Relaxed point defects in Ba8Bi3AsSe2 (P21/m)

Each is one defect in a periodic cell, named by the atoms that it adds and removes. Nearby atoms may have rearranged, and its site needn't be the most stable one. Unless it was free, the lattice is the bulk crystal's, which may come from another functional.

One Se vacancy (As6Ba48Bi18Se11), relaxed in r2SCAN:
83
Lattice="13.82 0 0.0409 27.64 14.9476 0.0817 -13.8577 0 17.1947" pbc="T T T"
Ba 9.157 1.246 0.269
Ba 22.971 6.225 0.308
Ba 22.971 11.213 0.308
Ba 13.026 1.246 1.434
Ba 13.014 6.234 1.364
Ba 26.834 11.205 1.405
Se 6.056 1.246 1.756
Se 19.906 6.225 1.792
Se 19.906 11.214 1.792
As 15.345 3.769 1.861
As 15.31 8.719 1.91
As 29.165 13.67 1.902
Bi 10.55 3.744 2.508
Bi 24.379 8.719 2.54
Bi 24.37 13.695 2.549
Ba 3.137 1.246 3.288
Ba 17.019 6.236 3.3
Ba 30.839 11.203 3.341
Ba 7.063 3.723 3.576
Ba 20.873 8.719 3.617
Ba 34.703 13.716 3.658
Ba 13.995 3.751 4.835
Ba 13.989 8.719 4.949
Ba 27.815 13.688 4.876
Ba 10.395 1.246 5.137
Ba 10.297 6.234 5.129
Ba 24.117 11.204 5.17
Bi 3.568 3.737 5.963
Bi 17.402 8.719 5.999
Bi 31.208 13.702 6.045
Bi 8.549 3.721 6.766
Bi 22.329 8.719 6.807
Bi 22.369 13.718 6.807
Se 13.016 6.226 6.865
Se 26.836 11.213 6.906
Ba 5.982 1.246 7.092
Ba 5.967 6.22 7.116
Ba 19.787 11.219 7.157
Ba 2.197 1.246 8.34
Ba 15.965 6.224 8.378
Ba 15.965 11.215 8.378
Ba 11.636 8.719 8.93
Ba 11.573 3.883 9.012
Ba 25.393 13.556 9.053
Ba 7.81 3.724 10.163
Ba 21.643 8.719 10.204
Ba 21.63 13.715 10.204
Se 0.737 3.737 10.418
Bi 5.252 1.246 10.484
Bi 5.282 6.222 10.512
Se 14.569 8.719 10.482
Se 28.377 13.702 10.499
Bi 19.102 11.216 10.553
Bi -3.623 1.246 11.285
Bi 10.194 6.24 11.36
Bi 24.014 11.199 11.401
Ba 3.483 3.739 12.132
Ba 17.32 8.719 12.171
Ba 17.303 13.7 12.173
Ba -0.226 1.246 12.315
Ba 13.633 6.235 12.396
Ba 13.633 11.204 12.396
Ba -7.103 1.246 13.66
Ba 6.728 6.224 13.709
Ba 20.548 11.214 13.749
Ba -3.231 3.73 14.003
Ba 10.588 8.719 14.052
Ba 24.409 13.709 14.084
Bi 3.227 1.246 14.75
Bi 3.219 6.231 14.756
Bi 17.039 11.207 14.797
As -1.52 1.246 15.381
As 12.299 6.229 15.411
As 12.299 11.209 15.411
Se 7.691 3.73 15.535
Se 7.689 8.719 15.539
Se 21.511 13.709 15.576
Ba 0.772 3.726 15.887
Ba 14.603 8.719 15.949
Ba 14.592 13.713 15.928
Ba 4.6 3.733 17.029
Ba 4.619 8.719 17.015
Ba 18.42 13.706 17.07
